Relaxed structures from a DFT study of these cases:
- Mo in place of one Si atom in the top plane of the Si-terminated Mo3Si(110) surface
- Mo in place of one Si atom 3.2 Å below the Si-terminated Mo3Si(110) surface

They can include metastable forms, forms that only their symmetry keeps from distorting, and reference structures, such as a clean host or a free molecule. Many lattices were held, and may come from another functional. Learned potentials proposed many of the starting structures, and made any amorphous part.

A slab (37 Mo and 15 Si atoms), relaxed in rev-vdW-DF2 with the first 16 atoms held:
52
Lattice="8.4742 0 0 -2.8247 7.9895 0 0 0 23.9" pbc="T T F"
Si 0 0 5.5
Si 4.237 0 5.5
Si -1.412 3.995 5.5
Si 2.825 3.995 5.5
Mo 6.356 1.498 6.365
Mo 0.706 2.497 6.365
Mo 0.706 5.493 6.365
Mo 3.531 6.491 6.365
Mo 2.119 0 7.23
Mo 3.531 1.997 7.23
Mo 4.943 3.995 7.23
Mo -2.119 5.992 7.23
Mo 7.768 0.499 8.095
Mo -0.706 3.495 8.095
Mo 2.119 4.494 8.095
Mo 2.119 7.49 8.095
Si 1.411 1.997 8.933
Si 5.65 1.997 8.937
Si -0.001 5.992 8.931
Si 4.237 5.994 8.933
Mo 3.512 0.514 9.828
Mo 3.55 3.482 9.832
Mo 6.336 4.507 9.828
Mo -2.103 7.479 9.841
Mo 6.348 0.005 10.674
Mo 7.761 2.003 10.674
Mo 0.706 3.994 10.658
Mo 2.119 5.992 10.658
Mo -0.698 6.486 11.549
Mo 2.11 1.503 11.555
Mo 4.963 2.483 11.554
Mo 4.936 5.499 11.555
Si 8.457 0.012 12.423
Si -1.408 4.002 12.405
Si 2.825 3.994 12.393
Si 1.407 7.983 12.405
Mo 6.401 1.466 13.347
Mo 0.621 2.547 13.274
Mo 0.803 5.424 13.263
Mo 3.455 6.555 13.274
Mo 2.132 0 14.112
Mo 3.507 2.005 14.087
Mo 4.928 4.015 14.087
Mo -2.114 5.98 14.112
Mo 7.91 0.398 15.111
Mo -0.833 3.523 15.072
Mo 2.233 4.413 15.072
Mo 2.05 7.6 15.072
Si 0.093 5.926 15.641
Si 1.366 2.041 15.669
Si 4.18 6.021 15.669
Mo 5.841 1.863 15.812

A slab (37 Mo and 15 Si atoms), relaxed in rev-vdW-DF2 with the first 16 atoms held:
52
Lattice="8.4742 0 0 -2.8247 7.9895 0 0 0 23.9" pbc="T T F"
Si 0 0 5.5
Si 4.237 0 5.5
Si -1.412 3.995 5.5
Si 2.825 3.995 5.5
Mo 6.356 1.498 6.365
Mo 0.706 2.497 6.365
Mo 0.706 5.493 6.365
Mo 3.531 6.491 6.365
Mo 2.119 0 7.23
Mo 3.531 1.997 7.23
Mo 4.943 3.995 7.23
Mo -2.119 5.992 7.23
Mo 7.768 0.499 8.095
Mo -0.706 3.495 8.095
Mo 2.119 4.494 8.095
Mo 2.119 7.49 8.095
Si 1.411 2 8.932
Si 5.651 1.996 8.931
Si 0.013 5.983 8.94
Si 4.234 5.992 8.932
Mo 3.504 0.502 9.841
Mo 3.559 3.476 9.822
Mo 6.344 4.519 9.841
Mo -2.089 7.469 9.817
Mo 6.34 0.006 10.659
Mo 7.757 2.01 10.659
Mo 0.718 3.983 10.678
Mo 2.133 5.985 10.678
Mo 2.136 1.527 11.57
Mo 4.964 2.482 11.558
Mo 4.922 5.467 11.57
Mo -0.688 6.479 11.566
Si 4.233 0 12.43
Si -1.414 3.998 12.43
Si 2.818 3.999 12.43
Mo -2.81 7.979 12.486
Mo 6.418 1.454 13.307
Mo 0.64 2.592 13.298
Mo 0.774 5.445 13.306
Mo 3.419 6.522 13.298
Mo 3.518 2.01 14.13
Mo 4.927 4.003 14.13
Mo -2.097 5.967 14.197
Mo -0.676 7.978 14.197
Mo 7.847 0.444 15.144
Mo -0.795 3.532 15.098
Mo 2.187 4.446 15.141
Mo 2.055 7.562 15.098
Si 1.346 2.049 15.688
Si 5.7 1.962 15.688
Si 0.091 5.928 15.706
Si 4.167 6.039 15.688
